Relaxed point defects in Ba2Zr2O5 (P4/mmm)

Each is one defect in a periodic cell, named by the atoms that it adds and removes. Nearby atoms may have rearranged, and its site needn't be the most stable one. Unless it was free, the lattice is the bulk crystal's, which may come from another functional.

One O vacancy (Ba12O29Zr12), relaxed in r2SCAN:
53
Lattice="-4.2034 8.4068 0 -4.2034 -4.2034 -8.3146 -4.2034 -4.2034 8.3146" pbc="T T T"
Zr -6.305 -2.104 -6.214
O -4.192 -2.103 -6.227
O -6.307 0.001 -6.193
O -8.412 2.102 -6.174
Zr -6.308 2.102 -6.214
Ba -4.203 -4.203 -4.157
Ba -8.395 -0.012 -4.157
Ba -4.215 0.012 -4.158
Zr -6.305 -6.305 -2.156
O -6.304 -4.217 -2.094
O -8.407 -2.102 -2.109
Zr -6.302 -2.102 -2.1
O -4.198 -2.102 -2.14
Zr -2.102 -2.102 -2.092
O -10.51 0.014 -2.094
O -6.303 -0.001 -2.121
O -2.102 -0.003 -2.136
O -8.418 2.103 -2.088
Zr -6.305 2.104 -2.1
O -4.203 2.102 -2.136
O -6.305 4.206 -2.136
Ba -8.424 -4.183 0
Ba -4.192 -4.187 0
O -10.544 -2.098 0
O -6.27 -2.105 0
O -2.102 -2.102 0
Ba -8.389 -0.021 0
Ba -4.21 0.006 0
O -6.281 2.113 0
O -2.126 2.09 0
Ba -4.197 4.198 0
Ba -4.215 8.39 0
O -6.304 -4.217 2.094
O -8.407 -2.102 2.109
Zr -6.302 -2.102 2.1
O -4.198 -2.102 2.14
Zr -2.102 -2.102 2.092
O -10.51 0.014 2.094
O -6.303 -0.001 2.121
O -2.102 -0.003 2.136
O -8.418 2.103 2.088
Zr -6.305 2.104 2.1
O -4.203 2.102 2.136
O -6.305 4.206 2.136
Zr -6.305 -6.305 2.156
Ba -4.203 -4.203 4.157
Ba -8.395 -0.012 4.157
Ba -4.215 0.012 4.158
Zr -6.305 -2.104 6.214
O -4.192 -2.103 6.227
O -6.307 0.001 6.193
O -8.412 2.102 6.174
Zr -6.308 2.102 6.214
